Relaxed surfaces of PrBi2AuO4 (P4/mmm)

Miller indices refer to the conventional cell with roughly a = 4.0 Å, c = 9.2 Å. A slab's termination, or an adsorbate's site, needn't be the most stable one. Unless it was free, the lattice is the bulk crystal's, which may come from another functional.

A (001) slab (4 Au, 8 Bi, 16 O and 4 Pr atoms), relaxed in r2SCAN+rVV10:
32
Lattice="3.9254 0 0 0 7.8508 0 0 0 33.6384" pbc="T T F"
Au 0 0 8.051
Bi 1.963 1.843 9.715
Bi 1.963 6.008 9.715
O 1.963 3.925 10.693
O 0 1.931 10.816
O 0 5.92 10.816
O 1.963 0 10.885
Pr 0 3.925 12.213
Pr 0 0 12.382
O 1.963 3.925 13.733
O 1.963 0 13.842
O 0 1.986 13.795
O 0 5.865 13.795
Bi 1.963 2.008 14.879
Bi 1.963 5.843 14.879
Au 0 0 16.838
Au 0 3.925 16.801
Bi 1.963 1.918 18.759
Bi 1.963 5.933 18.759
O 0 1.939 19.843
O 1.963 3.925 19.797
O 0 5.911 19.843
O 1.963 0 19.906
Pr 0 3.925 21.256
Pr 0 0 21.426
O 0 1.995 22.822
O 1.963 3.925 22.753
O 0 5.856 22.822
O 1.963 0 22.945
Bi 1.963 2.082 23.923
Bi 1.963 5.769 23.923
Au 0 3.925 25.587

A (001) slab (6 Au, 12 Bi, 24 O and 6 Pr atoms), relaxed in r2SCAN+rVV10 with the first 18 atoms held:
48
Lattice="3.9254 0 0 0 7.8508 0 0 0 42.6776" pbc="T T F"
Au 0 0 16.819
Au 0 3.925 16.819
Bi 1.963 1.963 18.757
Bi 1.963 5.888 18.757
O 1.963 0 19.849
O 0 1.963 19.849
O 1.963 3.925 19.849
O 0 5.888 19.849
Pr 0 0 21.339
Pr 0 3.925 21.339
O 1.963 0 22.828
O 0 1.963 22.828
O 1.963 3.925 22.828
O 0 5.888 22.828
Bi 1.963 1.963 23.92
Bi 1.963 5.888 23.92
Au 0 0 25.858
Au 0 3.925 25.858
Au 0 0 8.053
Bi 1.963 1.845 9.716
Bi 1.963 6.006 9.716
O 1.963 3.925 10.697
O 0 1.932 10.817
O 0 5.919 10.817
O 1.963 0 10.884
Pr 0 3.925 12.218
Pr 0 0 12.379
O 1.963 3.925 13.739
O 1.963 0 13.837
O 0 1.984 13.797
O 0 5.867 13.797
Bi 1.963 2 14.881
Bi 1.963 5.851 14.881
Bi 1.963 1.925 27.797
Bi 1.963 5.926 27.797
O 1.963 3.925 28.84
O 1.963 0 28.939
O 0 1.942 28.88
O 0 5.909 28.88
Pr 0 3.925 30.298
Pr 0 0 30.459
O 1.963 3.925 31.794
O 0 1.993 31.86
O 0 5.857 31.86
O 1.963 0 31.98
Bi 1.963 2.08 32.961
Bi 1.963 5.77 32.961
Au 0 3.925 34.625
